Relaxed surfaces of WBaNb2O6 (P-62m)

Miller indices refer to the conventional cell with roughly a = 5.0 Å, c = 6.7 Å. A slab's termination, or an adsorbate's site, needn't be the most stable one. Unless it was free, the lattice is the bulk crystal's, which may come from another functional.

A (0001) slab (4 Ba, 8 Nb, 24 O and 4 W atoms), relaxed in r2SCAN:
40
Lattice="5.0074 0 0 0 8.6732 0 0 0 29.3711" pbc="T T F"
Ba 0.01 0 8.172
O 1.631 0 10.021
O 4.193 1.389 10.023
O 1.68 2.891 10.042
O 4.146 4.337 10.046
O 1.68 5.782 10.042
O 4.193 7.284 10.023
W 2.502 4.337 11.238
W 0.001 0 11.335
Nb 2.501 1.457 11.305
Nb 0.002 2.903 11.281
Nb 0.002 5.77 11.281
Nb 2.501 7.216 11.305
O 1.688 2.94 12.546
O 4.121 4.337 12.54
O 1.688 5.734 12.546
O 1.644 0 12.585
O 4.192 1.429 12.576
O 4.192 7.245 12.576
Ba 5.007 0 14.712
Ba 2.503 4.337 14.659
O 1.617 0 16.831
O 4.191 1.397 16.825
O 1.688 2.908 16.795
O 4.148 4.337 16.786
O 1.688 5.765 16.795
O 4.191 7.276 16.825
W 2.505 4.337 18.036
W 5.006 0 18.133
Nb 2.505 1.433 18.091
Nb 5.005 2.879 18.066
Nb 5.005 5.794 18.066
Nb 2.505 7.24 18.091
O 1.642 0 19.325
O 4.184 1.446 19.329
O 1.689 2.948 19.348
O 4.135 4.337 19.35
O 1.689 5.725 19.348
O 4.184 7.227 19.329
Ba 2.514 4.337 21.199

A (0001) slab (2 Ba, 4 Nb, 12 O and 2 W atoms), relaxed in r2SCAN with the first 7 atoms held:
20
Lattice="5.0074 0 0 -2.5037 4.3366 0 0 0 27.2488" pbc="T T F"
W 0 0 11.293
Nb 2.504 1.446 11.293
Nb 0 2.891 11.293
O 1.636 0 12.563
O -0.818 1.417 12.563
O 1.686 2.92 12.563
Ba 0 0 14.686
Ba 0 0 7.985
O 1.627 0 10.011
O -0.813 1.409 10.011
O 1.69 2.928 10.011
O 1.618 0 16.746
O -0.809 1.401 16.746
O 1.695 2.936 16.746
W 0 0 18.046
Nb 2.504 1.446 18.019
Nb 0 2.891 18.019
O 1.635 0 19.201
O -0.817 1.416 19.201
O 1.686 2.921 19.201
